Relaxed surfaces of Ca3N2 (Ia-3)

Miller indices refer to the conventional cell with roughly a = 11.5 Å. A slab's termination, or an adsorbate's site, needn't be the most stable one. Unless it was free, the lattice is the bulk crystal's, which may come from another functional.

A (111) slab (96 Ca and 64 N atoms), relaxed in r2SCAN:
160
Lattice="16.1255 0 0 8.0627 13.9651 0 0 0 27.2142" pbc="T T F"
Ca 16.23 2.246 7.577
Ca 9.955 12.751 7.577
Ca 22.191 12.933 7.577
Ca 4.096 2.067 7.921
Ca 12.287 2.514 7.921
Ca 7.805 9.384 7.921
Ca 7.825 2.399 7.987
Ca 10.135 5.577 7.987
Ca 6.228 5.989 7.987
Ca 13.979 5.625 8.082
Ca 20.39 9.293 8.082
Ca 14.008 13.012 8.082
N 0 0 8.466
N 10.08 3.187 8.459
N 5.783 3.642 8.459
N 8.325 7.136 8.459
N 12.489 0.249 8.615
N 2.034 3.025 8.615
N 9.665 10.691 8.615
N 7.915 0.117 8.74
N 12.066 6.796 8.74
N 4.207 7.052 8.74
N 14.45 3.328 8.771
N 22.144 10.85 8.771
N 11.782 13.752 8.771
N 15.703 6.773 9.108
Ca 17.867 7.867 9.131
Ca 14.005 8.523 9.131
N 18.534 10.213 9.108
N 14.139 10.945 9.108
Ca 16.504 11.539 9.131
Ca 10.174 0.837 9.299
Ca 3.701 4.736 9.299
Ca 10.314 8.392 9.299
Ca 16.508 4.554 9.616
Ca 11.815 11.357 9.616
Ca 20.053 12.019 9.616
Ca 1.871 1.039 9.845
Ca 14.29 1.101 9.845
Ca 8.027 11.825 9.845
Ca 6.242 3.513 10.801
Ca 9.962 3.649 10.801
Ca 7.984 6.803 10.801
Ca 7.701 0.117 11.093
Ca 12.174 6.611 11.093
Ca 4.313 7.237 11.093
Ca 13.932 3.836 11.298
Ca 21.963 10.147 11.298
Ca 12.482 13.947 11.298
Ca 15.789 7.059 11.417
Ca 18.243 10.144 11.417
Ca 14.344 10.727 11.417
N 9.763 1.346 11.676
N 4.347 4.837 11.676
N 18.117 7.734 11.708
N 10.078 7.782 11.676
N 13.765 8.374 11.708
N 16.495 11.823 11.708
N 16.1 4.622 11.991
N 8.063 4.655 11.998
N 20.198 11.632 11.991
N 12.078 11.675 11.991
N 2.338 0.928 12.193
N 6.021 1.514 12.229
N 14.153 1.56 12.193
N 11.804 4.457 12.229
N 6.363 7.994 12.229
N 7.698 11.477 12.193
Ca 16.449 2.302 12.563
Ca 18.311 5.513 12.627
Ca 11.744 9.315 12.627
Ca 9.895 12.534 12.563
Ca 18.32 13.101 12.627
Ca 22.033 13.094 12.563
Ca 11.799 2.09 12.795
Ca 3.973 2.702 12.795
Ca 8.416 9.174 12.795
Ca 8.106 2.478 13.118
Ca 6.156 5.706 13.118
Ca 9.927 5.781 13.118
Ca 14.262 8.184 14.096
Ca 18.032 8.259 14.096
Ca 16.082 11.487 14.096
Ca 15.772 4.791 14.419
Ca 20.215 11.263 14.419
Ca 12.389 11.875 14.419
Ca 5.868 0.864 14.587
Ca 12.444 4.65 14.587
Ca 5.877 8.452 14.587
Ca 2.155 0.871 14.652
Ca 14.294 1.431 14.652
Ca 7.739 11.663 14.652
N 16.491 2.489 15.021
N 17.825 5.971 14.985
N 12.384 9.508 14.985
N 10.035 12.405 15.021
N 18.167 12.451 14.985
N 21.851 13.037 15.021
N 3.991 2.333 15.223
N 12.11 2.29 15.223
N 8.088 9.343 15.223
N 16.125 9.31 15.216
N 7.693 2.142 15.507
N 10.424 5.592 15.507
N 6.071 6.231 15.507
N 14.11 6.183 15.538
N 19.842 9.128 15.538
N 14.425 12.619 15.538
Ca 9.844 3.239 15.797
Ca 5.945 3.821 15.797
Ca 8.399 6.906 15.797
Ca 11.707 0.018 15.916
Ca 2.225 3.818 15.916
Ca 10.257 10.129 15.916
Ca 19.875 6.728 16.121
Ca 12.015 7.354 16.121
Ca 16.487 13.848 16.121
Ca 16.204 7.162 16.414
Ca 14.226 10.316 16.414
Ca 17.946 10.452 16.414
Ca 16.161 2.14 17.369
Ca 9.898 12.864 17.369
Ca 22.317 12.926 17.369
Ca 4.135 1.946 17.598
Ca 12.373 2.608 17.598
Ca 7.68 9.411 17.598
Ca 13.875 5.573 17.915
Ca 20.487 9.229 17.915
Ca 14.015 13.128 17.915
Ca 7.684 2.426 18.083
N 10.049 3.021 18.106
N 5.654 3.752 18.106
Ca 10.183 5.442 18.083
Ca 6.321 6.098 18.083
N 8.485 7.192 18.106
N 12.406 0.213 18.443
N 2.044 3.115 18.443
N 9.738 10.637 18.443
N 19.981 6.913 18.474
N 12.122 7.169 18.474
N 16.273 13.848 18.474
N 14.523 3.274 18.599
N 22.154 10.94 18.599
N 11.699 13.716 18.599
N 0 0 18.748
N 15.863 6.829 18.755
N 18.405 10.323 18.755
N 14.108 10.778 18.755
Ca 10.18 0.953 19.132
Ca 3.798 4.672 19.132
Ca 10.21 8.34 19.132
Ca 17.96 7.976 19.227
Ca 14.053 8.388 19.227
Ca 16.364 11.566 19.227
Ca 16.383 4.581 19.293
Ca 11.901 11.451 19.293
Ca 20.092 11.898 19.293
Ca 1.997 1.032 19.637
Ca 14.233 1.214 19.637
Ca 7.958 11.72 19.637

A (332) slab (120 Ca and 80 N atoms), relaxed in r2SCAN with the first 76 atoms held:
200
Lattice="16.1255 0 0 0 18.9088 0 0 0 27.8938" pbc="T T F"
Ca 0.351 7.178 11.64
Ca 12.445 16.789 11.715
N 3.714 2.443 11.86
N 1.698 18.185 11.893
Ca 10.257 3.545 12.09
Ca 5.875 13.046 12.376
Ca 14.289 13.597 12.372
N 6.047 18.455 12.372
N 14.11 18.455 12.372
Ca 14.226 3.797 12.535
Ca 1.844 3.892 12.518
Ca 8.007 9.662 12.485
Ca 2.132 13.094 12.461
N 0.317 14.747 12.501
N 10.396 17.914 12.467
Ca 8.358 0.353 12.562
Ca 4.326 10.108 12.703
Ca 12.038 0.805 12.767
Ca 12.15 9.509 12.809
N 4.031 14.611 12.788
N 12.094 14.611 12.788
Ca 3.736 0.206 12.873
Ca 9.962 6.517 13.041
Ca 15.831 9.961 13.015
Ca 0.056 0.652 13.091
Ca 6.219 6.422 13.058
N 13.793 11.309 13.109
N 7.745 14.476 13.075
Ca 5.931 16.129 13.115
N 2.016 10.768 13.205
N 10.078 10.768 13.205
Ca 9.899 15.626 13.204
Ca 2.188 16.177 13.2
Ca 13.931 6.769 13.486
N 4.349 7.871 13.717
N 6.364 11.038 13.683
Ca 7.712 3.136 13.936
Ca 11.743 12.434 13.862
N 0 7.735 14.004
N 8.063 7.735 14.004
Ca 4.382 3.037 14.146
Ca 8.414 12.335 14.071
N 9.761 4.433 14.324
N 11.777 7.6 14.291
Ca 2.195 8.702 14.521
N 6.047 4.703 14.803
N 14.11 4.703 14.803
Ca 13.938 18.203 14.807
Ca 6.226 18.754 14.803
N 8.38 0.995 14.932
N 2.333 4.162 14.898
Ca 9.906 9.049 14.949
Ca 16.069 14.819 14.916
Ca 10.194 18.251 14.892
Ca 0.295 5.51 14.993
Ca 6.163 8.953 14.966
Ca 12.389 15.265 15.134
N 4.031 0.859 15.219
N 12.094 0.859 15.219
Ca 3.975 5.962 15.198
Ca 4.088 14.666 15.24
Ca 11.799 5.363 15.304
Ca 7.768 15.118 15.446
N 15.808 0.724 15.506
Ca 13.994 2.377 15.546
Ca 8.119 5.809 15.522
Ca 14.282 11.578 15.489
Ca 1.9 11.674 15.472
N 5.73 16.466 15.54
Ca 1.837 1.874 15.635
Ca 10.251 2.425 15.631
N 2.016 15.924 15.636
N 10.078 15.924 15.636
Ca 5.868 11.926 15.917
N 12.411 13.028 16.148
N 14.427 16.195 16.114
Ca 2.093 2.548 7.449
Ca 5.9 2.704 7.533
Ca 14.253 3.16 7.457
Ca 8.145 18.28 7.661
N 0.369 3.931 7.912
Ca 4.221 18.53 7.925
N 4.032 4.083 8.019
Ca 12.13 18.194 7.993
Ca 9.985 4.887 8.129
Ca 15.88 18.515 8.073
N 12.111 4.076 8.162
Ca 5.832 5.601 8.201
Ca 6.092 15.082 8.246
N 13.83 0.857 8.342
N 7.629 4.085 8.312
Ca 2.034 5.511 8.265
Ca 9.962 14.947 8.255
N 2.065 0.373 8.397
N 10.04 0.32 8.558
N 6.37 0.661 8.656
Ca 14.004 15.288 8.717
N 8.057 16.266 8.962
N 4.455 16.504 9.04
Ca 11.778 2.038 9.08
Ca 7.843 11.722 9.153
N 15.982 16.414 9.211
Ca 8.431 1.993 9.267
N 11.765 16.133 9.28
Ca 4.259 11.65 9.354
N 9.673 13.117 9.632
Ca 2.11 17.218 9.661
N 6.043 13.27 9.805
Ca 10.164 8.048 9.945
Ca 13.962 7.97 10.009
Ca 6.255 8.541 9.978
Ca 0.35 14.018 9.999
Ca 16.006 4.418 10.103
N 8.351 9.661 10.14
N 14.117 13.417 10.058
Ca 9.92 17.536 10.118
Ca 6.21 17.59 10.118
N 2.411 12.732 10.183
Ca 12.388 4.983 10.257
Ca 4.044 4.333 10.394
N 4.178 9.569 10.403
Ca 3.932 14.571 10.386
Ca 7.789 4.877 10.535
N 5.745 6.244 10.507
N 12.07 9.335 10.462
Ca 14.012 11.013 10.52
Ca 11.821 13.927 10.492
Ca 14.328 1.23 10.65
Ca 1.879 1.375 10.584
N 10.037 5.701 10.599
Ca 1.737 10.419 10.633
N 2.031 5.615 10.674
Ca 8.059 14.421 10.671
N 15.729 9.313 10.77
Ca 10.341 11.015 10.756
Ca 5.839 1.648 11.05
N 14.42 5.926 11.238
Ca 3.679 7.33 11.284
N 12.385 2.705 11.362
Ca 15.747 16.857 11.527
N 0.007 2.571 11.645
N 8.039 2.569 11.569
Ca 15.75 8.275 16.335
Ca 3.611 17.605 16.331
N 0.02 12.825 16.475
N 8.077 12.816 16.548
Ca 0.338 17.533 16.507
Ca 12.456 8.127 16.64
N 3.766 12.695 16.828
N 1.712 9.595 16.879
Ca 10.293 13.853 16.978
N 14.103 9.902 17.103
N 0.403 6.159 17.222
N 6.056 9.781 17.19
Ca 8.073 1.114 17.346
Ca 5.805 4.539 17.284
N 10.357 9.344 17.265
Ca 14.37 5.063 17.36
Ca 8.313 10.507 17.431
Ca 1.751 14.28 17.39
Ca 4.335 1.595 17.496
Ca 2.109 4.451 17.472
Ca 14.222 14.141 17.484
Ca 12.184 0.929 17.636
N 11.906 5.952 17.593
N 4.07 6.227 17.554
Ca 3.814 10.412 17.604
Ca 12.079 10.991 17.593
N 13.706 2.774 17.82
N 2.033 2.108 17.934
N 7.794 5.938 17.879
Ca 16.075 10.946 17.913
Ca 6.215 16.907 17.9
Ca 9.916 16.868 17.851
Ca 15.773 1.491 18.014
Ca 2.126 7.456 18.006
Ca 9.917 7.123 18.144
Ca 5.994 7.512 18.106
N 10.085 2.245 18.196
N 6.476 2.467 18.361
Ca 13.971 17.26 18.363
Ca 11.855 3.872 18.641
N 4.418 18.36 18.721
Ca 8.335 3.847 18.822
Ca 7.724 13.644 18.757
N 0.144 18.094 18.785
Ca 4.277 13.673 18.978
N 11.644 17.9 18.991
N 9.619 14.935 19.121
N 8.038 18.199 19.062
Ca 2.129 0.255 19.285
N 2.454 15.011 19.473
N 6.079 15.17 19.468
N 14.104 15.298 19.465
Ca 10.048 0.425 19.781
Ca 6.193 0.651 19.759
Ca 0.237 15.982 19.922
Ca 11.908 15.666 20
Ca 4.067 16.43 20.101
Ca 8.044 16.197 20.329

A (211) slab (72 Ca and 48 N atoms), relaxed in r2SCAN with the first 48 atoms held:
120
Lattice="9.8748 0 0 0 16.1255 0 0 0 28.9851" pbc="T T F"
Ca 5.805 4.382 12.027
N 8.488 15.808 11.982
Ca 0.968 0.351 12.169
N 8.229 4.031 12.165
Ca 5.616 7.712 12.161
N 8.229 12.094 12.165
Ca 0.778 3.68 12.303
N 7.97 8.38 12.348
Ca 4.259 1.844 13.023
Ca 8.907 6.226 13.027
Ca 4.351 14.226 13.055
N 1.905 14.427 13.146
Ca 9.389 10.194 13.197
Ca 9.389 13.938 13.294
N 1.387 5.73 13.512
Ca 4.351 10.257 13.566
N 1.905 2.016 13.695
N 1.905 10.078 13.695
Ca 7.362 0.056 14.12
N 5.196 3.714 14.309
Ca 2.513 7.768 14.257
Ca 7.069 12.038 14.326
N 4.937 0 14.493
Ca 7.643 3.736 14.529
N 4.937 8.063 14.493
Ca 2.232 12.389 14.456
Ca 2.805 4.088 14.659
Ca 7.362 8.358 14.728
N 4.678 12.411 14.676
Ca 2.513 16.069 14.865
N 7.97 6.047 15.29
N 7.97 14.11 15.29
Ca 5.524 5.868 15.419
N 8.488 10.396 15.473
Ca 0.486 2.188 15.691
N 7.97 1.698 15.839
Ca 0.486 5.931 15.788
Ca 5.524 1.9 15.93
Ca 0.968 9.899 15.958
Ca 5.616 14.282 15.962
N 1.905 7.745 16.637
Ca 9.096 12.445 16.682
N 1.646 4.031 16.82
Ca 4.259 8.414 16.824
N 1.646 12.094 16.82
Ca 8.907 15.774 16.816
N 1.387 0.317 17.003
Ca 4.07 11.743 16.958
Ca 7.835 8.18 7.521
Ca 7.775 11.586 7.554
Ca 6.911 1.964 8.035
Ca 5.862 14.291 8.342
Ca 0.949 6.145 8.448
Ca 1.139 9.97 8.438
N 8.448 6.381 8.723
N 8.653 9.926 8.844
Ca 1.194 2.033 8.922
N 7.853 13.3 8.901
N 6.484 0.083 9.027
N 8.884 1.994 9.087
Ca 6.277 5.477 9.072
Ca 8.832 15.738 9.314
Ca 4.053 8.15 9.465
Ca 3.671 3.973 9.788
N 1.68 8.041 9.758
N 1.884 11.629 9.848
N 5.867 3.261 9.857
Ca 8.88 4.194 9.871
Ca 4.208 11.776 9.919
N 1.974 0.201 10.028
Ca 4.375 0.284 10.045
N 1.408 4.432 9.983
Ca 9.456 12.136 10.14
Ca 9.138 8.021 10.295
N 4.636 6.145 10.593
N 4.656 13.962 10.604
Ca 2.268 14.057 10.653
N 5.146 2.498 10.86
Ca 7.493 1.693 11.049
Ca 7.048 10.317 10.98
Ca 7.029 14.032 11.082
N 4.689 9.735 11.154
Ca 2.311 6.246 11.318
Ca 2.235 9.905 11.359
Ca 7.616 6.175 17.638
Ca 7.493 9.9 17.666
N 5.194 6.397 17.802
Ca 2.909 2.103 17.921
Ca 2.449 14.409 17.864
Ca 2.882 5.751 18.027
N 4.79 13.658 18.095
N 5.306 2.017 18.322
Ca 7.662 2.093 18.327
N 5.107 10.021 18.494
Ca 0.684 8.041 18.733
Ca 0.464 4.096 18.914
Ca 5.571 15.785 18.934
Ca 5.523 4.261 19.005
N 8.362 11.711 19
N 8.151 15.979 19.048
N 7.993 4.449 19.146
Ca 0.926 11.826 19.104
N 8.116 8.074 19.216
Ca 6.071 12.167 19.265
Ca 0.945 0.273 19.514
Ca 5.791 7.923 19.523
N 3.208 3.835 19.648
N 1.093 14.01 19.83
N 3.359 16.114 19.946
N 2.189 2.976 20.121
Ca 8.732 14.032 20.065
Ca 3.487 10.207 20.159
N 1.067 6.24 20.294
N 1.258 9.709 20.316
Ca 8.75 9.967 20.538
Ca 8.616 6.106 20.607
Ca 4.172 1.839 20.659
Ca 2.996 14.238 20.938
Ca 2.367 4.83 21.467
Ca 1.592 8.008 21.718
